Relaxed structures from a DFT study of B substituting for Si at the coincidence interface of tetragonal WSi2(110) with Si-terminated 3C-SiC(111)

They can include metastable forms and reference structures, such as a clean host or a free molecule. Learned potentials proposed many of the starting structures, and made any amorphous part.

A periodic cell (BC36Si83W24), relaxed in r2SCAN with the first 30 atoms held:
144
Lattice="9.0288 0 0 4.4595 7.8506 0 -0.4558 -0.2653 24.1476" pbc="T T T"
Si -0.055 -0.036 20.827
Si 7.448 2.585 20.827
Si 1.467 2.605 20.884
Si 4.468 2.589 20.877
Si 2.936 5.221 20.877
Si 5.922 5.197 20.877
Si 2.953 -0.04 21.004
Si 5.972 -0.029 20.993
Si 8.93 5.203 21.004
C 8.975 1.719 21.373
C 4.418 4.322 21.438
C 2.96 1.753 21.627
C 5.986 1.76 21.574
C 7.391 4.273 21.568
C 10.493 4.323 21.627
C 5.844 6.931 21.568
C 8.92 6.942 21.581
C 11.993 6.951 21.574
Si 8.912 1.683 23.246
Si 4.374 4.296 23.319
Si 4.36 1.635 23.593
W 6.633 2.965 23.634
Si 11.082 5.598 23.593
W 4.332 6.918 23.634
Si 2.108 0.339 23.692
Si 6.671 0.378 23.738
W 2.113 2.98 23.669
Si 8.842 4.28 23.692
Si 6.616 5.601 23.697
W 8.863 6.909 23.809
Si 5.949 2.604 1.73
Si 10.472 2.592 1.697
Si 3.667 3.886 1.697
Si 3.679 6.503 1.73
W 3.699 1.275 1.809
W 8.214 1.278 1.819
Si 8.187 3.866 1.751
W 5.924 5.2 1.792
W 10.441 5.204 1.809
Si 8.174 6.51 1.813
Si 5.882 7.826 1.75
Si 10.431 7.823 1.816
Si 2.571 0.625 4.038
Si 7.096 0.629 4.041
Si 4.805 1.924 4.039
Si 9.323 1.925 4.049
W 2.544 3.235 4.048
Si 4.796 4.545 4.022
Si 9.317 4.546 4.038
Si 7.03 5.846 4.029
Si 11.55 5.848 4.039
W 7.059 3.236 4.052
W 4.775 7.16 4.052
W 9.293 7.162 4.074
Si 1.428 -0.039 6.322
Si 5.945 -0.041 6.341
W 3.681 1.269 6.316
W 8.198 1.271 6.319
Si 1.417 2.579 6.323
Si 5.934 2.575 6.311
Si 3.644 3.875 6.31
Si 8.175 3.881 6.322
W 5.913 5.196 6.284
W 10.425 5.195 6.316
Si 3.645 6.508 6.311
Si 8.172 6.511 6.322
W 7.031 3.23 8.537
Si 4.775 4.534 8.501
Si 7.05 5.858 8.547
W 4.755 7.14 8.537
Si 2.546 0.631 8.626
Si 7.072 0.616 8.649
Si 4.787 1.907 8.635
W 2.516 3.219 8.568
Si 9.309 4.524 8.626
Si 11.526 5.843 8.634
W 9.282 7.157 8.605
Si 9.306 1.916 8.684
W 5.924 5.203 10.641
Si 3.758 3.942 10.694
Si 1.399 -0.034 10.797
W 8.145 1.24 10.819
Si 8.166 3.854 10.796
W 3.623 1.354 10.883
Si 5.937 2.615 10.879
W 10.47 5.104 10.882
Si 3.681 6.492 10.878
Si 8.121 6.482 10.872
Si 5.957 -0.033 11.013
B 2.095 2.975 11.315
Si -0.046 0.024 13.234
Si 7.504 2.563 13.233
Si 5.961 5.221 13.166
Si 3.046 0.05 13.309
Si 4.444 2.517 13.291
Si 1.558 2.657 13.338
Si 2.861 5.237 13.291
Si 9.054 5.239 13.308
Si 5.999 -0.012 13.367
C 4.43 4.33 13.827
C 9.05 1.763 13.905
C 7.491 4.344 13.856
C 5.955 6.984 13.857
C 5.997 1.735 13.963
C 8.964 6.968 14.001
C 11.977 6.973 13.962
C 2.978 1.736 14.084
C 10.486 4.347 14.084
Si 5.981 1.731 15.842
Si 9.015 1.743 15.837
Si 4.444 4.338 15.764
Si 7.478 4.347 15.789
Si 5.952 6.971 15.789
Si 11.966 6.961 15.842
Si 2.98 1.729 15.92
Si 10.481 4.353 15.92
Si 8.957 6.964 15.874
C 5.959 3.484 16.429
C 4.451 6.076 16.429
C 1.47 0.845 16.496
C 4.493 0.847 16.531
C 7.497 0.859 16.457
C 2.974 3.481 16.51
C 8.967 3.476 16.496
C 7.448 6.086 16.474
C 10.462 6.104 16.531
Si 7.478 0.848 18.349
Si 5.954 3.472 18.327
Si 4.438 6.077 18.328
Si 1.463 0.846 18.376
Si 4.476 0.834 18.415
Si 2.962 3.475 18.374
Si 8.965 3.469 18.376
Si 7.446 6.084 18.388
Si 10.443 6.095 18.415
C -0.046 -0.036 18.957
C 1.462 2.602 18.999
C 4.462 2.584 19.003
C 7.452 2.592 18.957
C 2.929 5.219 19.003
C 5.94 5.208 18.99
C 2.954 -0.023 19.069
C 5.993 -0.017 19.073
C 8.946 5.195 19.069

A periodic cell (BC36Si83W24), relaxed in r2SCAN with the first 30 atoms held:
144
Lattice="9.0288 0 0 4.4595 7.8506 0 -0.4558 -0.2653 24.1476" pbc="T T T"
Si -0.055 -0.036 20.827
Si 7.448 2.585 20.827
Si 1.467 2.605 20.884
Si 4.468 2.589 20.877
Si 2.936 5.221 20.877
Si 5.922 5.197 20.877
Si 2.953 -0.04 21.004
Si 5.972 -0.029 20.993
Si 8.93 5.203 21.004
C 8.975 1.719 21.373
C 4.418 4.322 21.438
C 2.96 1.753 21.627
C 5.986 1.76 21.574
C 7.391 4.273 21.568
C 10.493 4.323 21.627
C 5.844 6.931 21.568
C 8.92 6.942 21.581
C 11.993 6.951 21.574
Si 8.912 1.683 23.246
Si 4.374 4.296 23.319
Si 4.36 1.635 23.593
W 6.633 2.965 23.634
Si 11.082 5.598 23.593
W 4.332 6.918 23.634
Si 2.108 0.339 23.692
Si 6.671 0.378 23.738
W 2.113 2.98 23.669
Si 8.842 4.28 23.692
Si 6.616 5.601 23.697
W 8.863 6.909 23.809
Si 1.456 2.596 1.697
Si 5.961 2.609 1.728
Si 3.681 3.891 1.692
Si 8.199 3.871 1.747
Si 3.692 6.508 1.728
Si 5.895 7.83 1.748
W 3.713 1.279 1.804
W 8.228 1.283 1.812
W 5.937 5.205 1.788
W 10.455 5.21 1.804
Si 8.186 6.514 1.813
Si 10.444 7.828 1.812
Si 2.595 0.633 4.033
Si 7.121 0.637 4.037
Si 4.83 1.933 4.033
Si 9.349 1.933 4.04
W 2.571 3.244 4.037
W 7.084 3.244 4.043
Si 4.821 4.554 4.02
Si 9.342 4.555 4.03
Si 7.054 5.854 4.028
Si 11.578 5.857 4.033
W 4.801 7.168 4.044
W 9.318 7.171 4.066
Si 1.465 -0.025 6.318
Si 5.984 -0.028 6.338
W 3.719 1.277 6.303
W 8.234 1.282 6.305
Si 1.454 2.589 6.302
Si 5.968 2.59 6.298
Si 3.685 3.89 6.307
Si 8.211 3.893 6.307
W 5.948 5.208 6.283
W 10.46 5.213 6.3
Si 3.685 6.521 6.31
Si 8.207 6.526 6.317
W 2.589 3.247 8.507
W 7.093 3.232 8.525
Si 4.807 4.54 8.531
Si 7.085 5.878 8.544
W 4.8 7.176 8.543
Si 2.589 0.667 8.633
Si 4.837 1.926 8.613
Si 9.369 4.543 8.584
Si 11.578 5.852 8.626
W 9.336 7.176 8.592
Si 7.137 0.636 8.656
Si 9.382 1.945 8.659
W 5.942 5.195 10.641
Si 8.17 3.946 10.71
Si 1.494 -0.075 10.798
W 8.293 1.318 10.847
Si 3.663 3.851 10.779
W 3.732 1.272 10.854
Si 5.983 2.635 10.871
W 10.443 5.141 10.86
Si 3.722 6.48 10.859
Si 8.175 6.482 10.857
Si 5.972 0.001 11.023
B 9.822 2.963 11.409
Si 4.404 2.526 13.245
Si 5.938 5.201 13.169
Si -0.078 0.013 13.292
Si 3.017 0.019 13.281
Si 7.477 2.521 13.302
Si 2.833 5.188 13.276
Si 9.039 5.228 13.317
Si 5.974 -0.031 13.371
Si 1.353 2.63 13.357
C 4.413 4.316 13.839
C 7.475 4.323 13.857
C 5.935 6.963 13.864
C 2.887 1.742 13.963
C 5.936 1.718 13.963
C 11.941 6.934 13.961
C 8.933 6.959 13.997
C 8.953 1.703 14.07
C 10.449 4.325 14.095
Si 5.946 1.717 15.845
Si 4.427 4.326 15.763
Si 7.461 4.33 15.797
Si 11.934 6.941 15.848
Si 5.93 6.955 15.795
Si 2.927 1.726 15.864
Si 8.958 1.708 15.913
Si 10.454 4.337 15.924
Si 8.929 6.95 15.87
C 5.939 3.471 16.432
C 4.427 6.063 16.432
C 1.449 0.829 16.503
C 4.442 0.843 16.501
C 7.441 0.83 16.497
C 2.952 3.466 16.495
C 8.943 3.462 16.52
C 7.427 6.071 16.477
C 10.431 6.088 16.534
Si 5.942 3.464 18.329
Si 4.423 6.07 18.329
Si 1.454 0.838 18.38
Si 4.45 0.83 18.403
Si 7.449 0.833 18.368
Si 2.949 3.463 18.366
Si 8.95 3.464 18.389
Si 7.433 6.075 18.391
Si 10.425 6.087 18.417
C -0.06 -0.042 18.959
C 1.452 2.595 19.001
C 4.449 2.577 19
C 7.438 2.584 18.964
C 2.915 5.21 19
C 5.928 5.201 18.991
C 2.941 -0.032 19.071
C 5.966 -0.025 19.076
C 8.932 5.189 19.076

A periodic cell (BC36Si83W24), relaxed in r2SCAN with the first 30 atoms held:
144
Lattice="9.0288 0 0 4.4595 7.8506 0 -0.4558 -0.2653 24.1476" pbc="T T T"
Si -0.055 -0.036 20.827
Si 7.448 2.585 20.827
Si 1.467 2.605 20.884
Si 4.468 2.589 20.877
Si 2.936 5.221 20.877
Si 5.922 5.197 20.877
Si 2.953 -0.04 21.004
Si 5.972 -0.029 20.993
Si 8.93 5.203 21.004
C 8.975 1.719 21.373
C 4.418 4.322 21.438
C 2.96 1.753 21.627
C 5.986 1.76 21.574
C 7.391 4.273 21.568
C 10.493 4.323 21.627
C 5.844 6.931 21.568
C 8.92 6.942 21.581
C 11.993 6.951 21.574
Si 8.912 1.683 23.246
Si 4.374 4.296 23.319
Si 4.36 1.635 23.593
W 6.633 2.965 23.634
Si 11.082 5.598 23.593
W 4.332 6.918 23.634
Si 2.108 0.339 23.692
Si 6.671 0.378 23.738
W 2.113 2.98 23.669
Si 8.842 4.28 23.692
Si 6.616 5.601 23.697
W 8.863 6.909 23.809
Si 1.443 -0.015 1.75
Si 1.464 2.602 1.7
Si 5.969 2.614 1.73
Si 3.687 3.896 1.693
Si 3.699 6.513 1.73
Si 5.992 -0.018 1.811
W 3.721 1.286 1.807
W 8.237 1.289 1.814
Si 8.207 3.877 1.75
W 5.944 5.21 1.791
W 10.463 5.215 1.807
Si 8.194 6.519 1.816
Si 2.611 0.645 4.035
Si 7.137 0.649 4.038
Si 4.847 1.943 4.037
Si 9.365 1.945 4.046
W 2.586 3.255 4.047
W 7.1 3.256 4.048
Si 4.835 4.564 4.025
Si 9.358 4.566 4.035
Si 7.068 5.863 4.028
Si 11.591 5.868 4.037
W 4.816 7.179 4.048
W 9.333 7.182 4.07
Si 1.486 -0.009 6.312
Si 6.008 -0.009 6.331
W 3.738 1.3 6.31
W 8.254 1.298 6.311
Si 1.477 2.609 6.327
Si 5.993 2.606 6.318
Si 3.705 3.905 6.312
Si 8.234 3.91 6.312
W 5.964 5.22 6.288
W 10.485 5.222 6.31
Si 3.705 6.537 6.318
Si 8.229 6.539 6.316
W 7.125 3.277 8.535
Si 4.831 4.561 8.544
Si 7.113 5.889 8.53
W 4.847 7.19 8.535
Si 2.633 0.659 8.618
Si 4.881 1.942 8.621
Si 9.379 1.953 8.65
W 2.594 3.259 8.585
Si 9.381 4.577 8.618
Si 11.607 5.898 8.621
W 9.37 7.203 8.567
Si 7.147 0.654 8.677
W 5.971 5.225 10.651
Si 1.512 -0.015 10.834
W 8.273 1.31 10.831
Si 6.035 2.652 10.841
Si 3.718 3.912 10.832
Si 8.242 3.935 10.834
Si 8.156 6.496 10.764
Si 3.766 6.551 10.841
W 3.812 1.243 10.851
W 10.471 5.313 10.851
Si 1.474 2.607 11.084
B 9.904 7.513 11.198
Si 5.906 -0.066 13.228
Si 5.919 5.196 13.173
Si -0.118 0 13.264
Si 2.977 0.034 13.321
Si 4.371 2.496 13.259
Si 7.448 2.514 13.264
Si 2.807 5.184 13.259
Si 9.006 5.188 13.321
Si 1.425 2.58 13.452
C 4.385 4.303 13.828
C 5.92 1.675 13.916
C 7.441 4.302 13.87
C 11.887 6.936 13.916
C 5.893 6.961 13.87
C 8.942 1.7 14.027
C 8.896 6.929 13.973
C 2.914 1.713 14.085
C 10.435 4.303 14.085
Si 5.929 1.691 15.816
Si 4.405 4.314 15.759
Si 7.437 4.317 15.798
Si 5.905 6.95 15.798
Si 11.906 6.936 15.816
Si 2.933 1.707 15.924
Si 8.946 1.702 15.897
Si 10.439 4.323 15.924
Si 8.908 6.936 15.856
C 5.917 3.45 16.419
C 4.399 6.056 16.418
C 1.429 0.821 16.514
C 4.446 0.819 16.521
C 7.431 0.821 16.476
C 2.937 3.46 16.512
C 8.926 3.452 16.514
C 7.405 6.061 16.473
C 10.414 6.077 16.521
Si 5.929 3.453 18.321
Si 4.409 6.065 18.321
Si 1.44 0.831 18.386
Si 4.45 0.818 18.411
Si 7.441 0.827 18.358
Si 2.94 3.462 18.375
Si 8.941 3.457 18.386
Si 7.421 6.07 18.387
Si 10.416 6.081 18.411
C -0.072 -0.049 18.96
C 1.443 2.591 19.004
C 4.441 2.569 19.002
C 7.429 2.577 18.96
C 2.904 5.208 19.002
C 5.915 5.194 18.983
C 2.933 -0.037 19.072
C 5.964 -0.033 19.078
C 8.922 5.184 19.072

A slab (BC36Si83W24, net moment 8.7 μB), relaxed in r2SCAN with the first 30 atoms held:
144
Lattice="9.0288 0 0 4.4595 7.8506 0 0 0 34.72" pbc="T T F"
Si 7.448 2.585 14.011
Si 13.433 7.814 14.011
Si 4.469 2.589 14.061
Si 10.497 2.604 14.068
Si 5.922 5.197 14.061
Si 11.966 5.221 14.061
Si 8.931 5.202 14.188
Si 7.412 7.81 14.188
Si 10.431 7.822 14.177
C 8.975 1.719 14.557
C 4.418 4.321 14.622
C 2.96 1.752 14.811
C 5.986 1.759 14.758
C 7.391 4.272 14.752
C 10.493 4.323 14.811
C 5.844 6.931 14.752
C 8.92 6.942 14.765
C 11.994 6.95 14.758
Si 8.912 1.682 16.43
Si 4.374 4.296 16.503
Si 4.36 1.635 16.777
W 6.633 2.964 16.818
Si 11.082 5.598 16.777
W 4.332 6.918 16.818
Si 2.108 0.339 16.876
Si 6.671 0.378 16.922
W 2.113 2.98 16.853
Si 8.843 4.28 16.876
Si 6.616 5.601 16.881
W 8.863 6.908 16.993
Si 4.46 2.591 6.5
Si 7.47 2.596 6.519
Si 10.482 2.596 6.518
Si 5.953 5.214 6.507
Si 8.958 5.214 6.513
Si 11.963 5.213 6.5
Si 7.436 7.828 6.513
Si 10.441 7.826 6.509
Si 13.454 7.827 6.519
C 2.962 1.72 7.138
C 5.965 1.719 7.133
C 8.979 1.72 7.139
C 4.446 4.337 7.112
C 7.456 4.34 7.141
C 10.465 4.34 7.138
C 5.935 6.954 7.141
C 8.941 6.954 7.145
C 11.948 6.952 7.133
Si 2.961 1.717 9.036
Si 5.96 1.715 9.032
Si 8.976 1.719 9.038
Si 4.443 4.336 9.01
Si 7.455 4.34 9.04
Si 10.463 4.34 9.036
Si 11.943 6.949 9.031
Si 5.934 6.952 9.04
Si 8.938 6.952 9.043
C 5.945 3.463 9.648
C 4.426 6.072 9.648
C 1.459 0.846 9.667
C 4.463 0.838 9.685
C 7.467 0.841 9.655
C 2.947 3.465 9.654
C 8.964 3.465 9.667
C 7.441 6.081 9.689
C 10.441 6.08 9.685
Si 7.463 0.839 11.543
Si 2.946 3.465 11.542
Si 5.946 3.46 11.534
Si 4.424 6.075 11.534
Si 1.458 0.846 11.559
Si 4.459 0.829 11.589
Si 8.964 3.464 11.559
Si 7.442 6.081 11.593
Si 10.431 6.082 11.589
C 7.451 2.586 12.139
C 13.436 7.815 12.139
C 4.448 2.577 12.179
C 10.484 2.597 12.177
C 5.932 5.203 12.176
C 11.945 5.209 12.179
C 10.436 7.824 12.243
C 8.94 5.187 12.251
C 7.405 7.825 12.251
Si 10.027 2.33 19.028
Si 3.222 3.624 19.023
W 3.253 1.013 19.136
W 7.769 1.017 19.142
Si 5.502 2.342 19.059
Si 7.74 3.604 19.078
W 5.479 4.938 19.118
W 9.996 4.942 19.134
Si 7.726 6.247 19.144
Si 12.264 6.242 19.062
Si 5.436 7.564 19.081
Si 9.983 7.561 19.141
Si 2.131 0.364 21.368
Si 6.659 0.369 21.357
Si 4.368 1.666 21.366
Si 8.892 1.665 21.37
W 2.111 2.977 21.375
W 6.622 2.978 21.378
Si 4.361 4.288 21.353
Si 8.879 4.287 21.357
Si 6.588 5.588 21.362
Si 11.117 5.59 21.36
W 4.342 6.901 21.383
W 8.853 6.903 21.398
W 7.768 1.016 23.63
Si 5.504 2.325 23.634
Si 10.02 2.319 23.637
Si 3.228 3.627 23.631
Si 7.747 3.63 23.638
W 5.48 4.936 23.629
W 9.997 4.939 23.632
Si 7.724 6.251 23.644
Si 12.253 6.252 23.63
Si 9.976 7.555 23.641
W 3.244 1.01 23.652
Si 5.486 7.569 23.71
Si 6.651 0.367 25.916
B 2.32 0.471 25.935
Si 8.936 1.621 25.913
Si 4.359 1.658 25.888
W 2.114 2.943 25.871
W 6.632 2.98 25.877
Si 4.367 4.286 25.913
Si 8.88 4.289 25.913
Si 11.12 5.593 25.916
Si 6.585 5.653 25.914
W 4.32 6.89 25.869
W 8.827 6.921 25.872
W 3.227 0.998 27.97
W 7.769 1.014 28.043
W 5.483 4.939 28.043
W 10.001 4.941 28.04
Si 5.464 7.555 28.069
Si 5.531 2.339 28.188
Si 10.042 2.346 28.182
Si 3.195 3.595 28.19
Si 7.715 3.611 28.19
Si 7.764 6.258 28.182
Si 12.296 6.277 28.218
Si 9.928 7.538 28.19

A slab (BC36Si83W24, net moment 8.7 μB), relaxed in r2SCAN with the first 30 atoms held:
144
Lattice="9.0288 0 0 4.4595 7.8506 0 0 0 34.72" pbc="T T F"
Si 7.448 2.585 14.011
Si 13.433 7.814 14.011
Si 4.469 2.589 14.061
Si 10.497 2.604 14.068
Si 5.922 5.197 14.061
Si 11.966 5.221 14.061
Si 8.931 5.202 14.188
Si 7.412 7.81 14.188
Si 10.431 7.822 14.177
C 8.975 1.719 14.557
C 4.418 4.321 14.622
C 2.96 1.752 14.811
C 5.986 1.759 14.758
C 7.391 4.272 14.752
C 10.493 4.323 14.811
C 5.844 6.931 14.752
C 8.92 6.942 14.765
C 11.994 6.95 14.758
Si 8.912 1.682 16.43
Si 4.374 4.296 16.503
Si 4.36 1.635 16.777
W 6.633 2.964 16.818
Si 11.082 5.598 16.777
W 4.332 6.918 16.818
Si 2.108 0.339 16.876
Si 6.671 0.378 16.922
W 2.113 2.98 16.853
Si 8.843 4.28 16.876
Si 6.616 5.601 16.881
W 8.863 6.908 16.993
Si 4.46 2.591 6.5
Si 7.47 2.596 6.519
Si 10.482 2.596 6.518
Si 5.953 5.215 6.507
Si 8.958 5.214 6.513
Si 11.963 5.213 6.5
Si 7.436 7.828 6.513
Si 10.441 7.826 6.509
Si 13.454 7.827 6.519
C 2.962 1.72 7.138
C 5.965 1.719 7.133
C 8.979 1.72 7.139
C 4.446 4.337 7.113
C 7.456 4.34 7.141
C 10.465 4.34 7.138
C 5.935 6.954 7.141
C 8.941 6.954 7.145
C 11.948 6.952 7.133
Si 2.961 1.717 9.036
Si 5.96 1.715 9.031
Si 8.976 1.719 9.038
Si 4.443 4.336 9.01
Si 7.455 4.34 9.04
Si 10.463 4.34 9.036
Si 11.943 6.949 9.031
Si 5.934 6.952 9.04
Si 8.938 6.952 9.043
C 5.945 3.463 9.648
C 4.426 6.072 9.648
C 1.459 0.846 9.667
C 4.463 0.838 9.685
C 7.467 0.841 9.655
C 2.947 3.465 9.654
C 8.964 3.465 9.667
C 7.442 6.081 9.689
C 10.441 6.08 9.685
Si 7.463 0.839 11.543
Si 2.946 3.465 11.542
Si 5.946 3.46 11.534
Si 4.424 6.075 11.534
Si 1.458 0.847 11.559
Si 4.459 0.829 11.589
Si 8.964 3.464 11.559
Si 7.442 6.081 11.593
Si 10.431 6.082 11.589
C 7.451 2.586 12.139
C 13.436 7.815 12.139
C 4.448 2.577 12.179
C 10.484 2.597 12.177
C 5.933 5.203 12.176
C 11.945 5.209 12.179
C 10.436 7.824 12.243
C 8.94 5.187 12.251
C 7.405 7.825 12.251
Si 10.026 2.331 19.027
Si 3.22 3.624 19.024
W 3.252 1.013 19.136
W 7.767 1.016 19.145
Si 5.501 2.342 19.058
Si 7.739 3.604 19.079
W 5.477 4.938 19.12
W 9.994 4.942 19.136
Si 7.726 6.247 19.143
Si 12.261 6.241 19.058
Si 5.434 7.563 19.079
Si 9.982 7.56 19.142
Si 2.131 0.366 21.359
Si 6.656 0.369 21.359
Si 4.367 1.667 21.362
Si 8.887 1.667 21.369
W 2.108 2.977 21.377
W 6.62 2.978 21.381
Si 4.359 4.287 21.354
Si 8.878 4.287 21.359
Si 6.588 5.584 21.359
Si 11.113 5.588 21.362
W 4.337 6.9 21.381
W 8.852 6.902 21.401
W 3.249 1.014 23.64
W 7.768 1.016 23.645
Si 5.502 2.322 23.636
Si 10.016 2.324 23.639
Si 3.227 3.628 23.634
Si 7.743 3.629 23.638
W 5.479 4.939 23.635
W 9.993 4.939 23.64
Si 7.729 6.248 23.646
Si 12.243 6.251 23.636
Si 5.458 7.554 23.638
Si 9.976 7.556 23.649
Si 2.122 0.366 25.932
Si 6.646 0.363 25.945
Si 4.367 1.665 25.922
Si 8.878 1.662 25.938
W 2.107 2.976 25.889
W 6.616 2.977 25.88
Si 4.364 4.29 25.91
Si 8.873 4.278 25.932
Si 6.603 5.593 25.921
Si 11.112 5.589 25.922
W 4.334 6.897 25.88
W 8.851 6.901 25.899
W 5.497 4.95 28.049
W 7.756 1.009 28.074
W 3.197 1.072 28.055
B 1.616 2.691 28.142
W 10.018 4.865 28.055
Si 5.541 2.348 28.21
Si 7.686 3.604 28.235
Si 3.329 3.687 28.231
Si 7.786 6.282 28.245
Si 12.285 6.273 28.211
Si 5.409 7.518 28.235
Si 9.953 7.543 28.22

A slab (BC36Si83W24, net moment 8.7 μB), relaxed in r2SCAN with the first 30 atoms held:
144
Lattice="9.0288 0 0 4.4595 7.8506 0 0 0 34.72" pbc="T T F"
Si 7.448 2.585 14.011
Si 13.433 7.814 14.011
Si 4.469 2.589 14.061
Si 10.497 2.604 14.068
Si 5.922 5.197 14.061
Si 11.966 5.221 14.061
Si 8.931 5.202 14.188
Si 7.412 7.81 14.188
Si 10.431 7.822 14.177
C 8.975 1.719 14.557
C 4.418 4.321 14.622
C 2.96 1.752 14.811
C 5.986 1.759 14.758
C 7.391 4.272 14.752
C 10.493 4.323 14.811
C 5.844 6.931 14.752
C 8.92 6.942 14.765
C 11.994 6.95 14.758
Si 8.912 1.682 16.43
Si 4.374 4.296 16.503
Si 4.36 1.635 16.777
W 6.633 2.964 16.818
Si 11.082 5.598 16.777
W 4.332 6.918 16.818
Si 2.108 0.339 16.876
Si 6.671 0.378 16.922
W 2.113 2.98 16.853
Si 8.843 4.28 16.876
Si 6.616 5.601 16.881
W 8.863 6.908 16.993
Si 4.46 2.591 6.5
Si 7.47 2.596 6.519
Si 10.482 2.596 6.518
Si 5.953 5.215 6.507
Si 8.958 5.214 6.513
Si 11.963 5.213 6.5
Si 7.436 7.828 6.513
Si 10.441 7.827 6.509
Si 13.454 7.827 6.519
C 2.962 1.72 7.138
C 5.965 1.719 7.133
C 8.979 1.721 7.139
C 4.446 4.337 7.113
C 7.456 4.34 7.141
C 10.465 4.34 7.138
C 5.935 6.954 7.141
C 8.941 6.954 7.145
C 11.948 6.952 7.133
Si 2.961 1.718 9.036
Si 5.96 1.715 9.032
Si 8.976 1.719 9.038
Si 4.443 4.336 9.01
Si 7.455 4.34 9.04
Si 10.463 4.341 9.036
Si 11.943 6.949 9.031
Si 5.934 6.952 9.04
Si 8.938 6.952 9.043
C 5.945 3.463 9.648
C 4.426 6.072 9.648
C 1.459 0.846 9.667
C 4.463 0.838 9.685
C 7.467 0.841 9.655
C 2.947 3.465 9.654
C 8.964 3.465 9.667
C 7.442 6.081 9.689
C 10.44 6.081 9.685
Si 7.463 0.839 11.543
Si 2.946 3.465 11.542
Si 5.946 3.46 11.534
Si 4.424 6.075 11.534
Si 1.458 0.847 11.559
Si 4.459 0.829 11.589
Si 8.964 3.464 11.559
Si 7.442 6.082 11.593
Si 10.431 6.082 11.589
C 7.451 2.586 12.139
C 13.436 7.815 12.139
C 4.448 2.577 12.179
C 10.484 2.597 12.178
C 5.933 5.203 12.176
C 11.945 5.209 12.179
C 10.437 7.824 12.243
C 8.94 5.188 12.251
C 7.405 7.826 12.251
Si 10.027 2.33 19.026
Si 3.221 3.624 19.022
W 3.254 1.012 19.135
W 7.769 1.015 19.146
Si 5.504 2.341 19.056
Si 7.741 3.604 19.079
W 5.478 4.937 19.12
W 9.996 4.941 19.138
Si 7.728 6.246 19.142
Si 12.261 6.24 19.057
Si 5.435 7.562 19.078
Si 9.985 7.559 19.142
Si 4.36 4.286 21.345
Si 2.135 0.365 21.353
Si 6.658 0.367 21.363
Si 4.375 1.668 21.35
Si 8.888 1.666 21.367
W 2.112 2.976 21.377
W 6.623 2.979 21.384
Si 8.883 4.289 21.361
Si 6.591 5.583 21.357
Si 11.116 5.589 21.37
W 4.338 6.896 21.382
W 8.855 6.903 21.401
W 3.251 1.018 23.627
W 7.769 1.012 23.644
Si 5.506 2.32 23.636
Si 10.017 2.336 23.628
Si 3.232 3.632 23.63
Si 7.754 3.62 23.637
W 5.486 4.937 23.641
Si 7.742 6.249 23.637
Si 5.453 7.547 23.615
W 10.002 4.937 23.65
Si 12.253 6.25 23.658
Si 9.967 7.553 23.669
Si 2.107 0.496 25.796
Si 6.653 5.45 25.838
Si 6.651 0.332 25.938
Si 4.379 1.665 25.933
Si 8.878 1.669 25.935
W 2.116 2.996 25.882
W 6.624 2.954 25.891
Si 4.365 4.294 25.944
Si 11.1 5.609 25.947
W 4.376 6.911 25.905
W 8.836 6.901 25.893
Si 8.891 4.293 25.984
B 6.681 6.901 27.214
W 3.208 0.97 28.046
W 7.746 1.005 28.05
W 10.006 4.918 28.115
W 5.518 4.998 28.056
Si 5.539 2.318 28.243
Si 10.015 2.322 28.214
Si 3.187 3.616 28.193
Si 12.244 6.264 28.202
Si 7.718 3.545 28.279
Si 9.935 7.524 28.264
Si 5.295 7.58 28.562
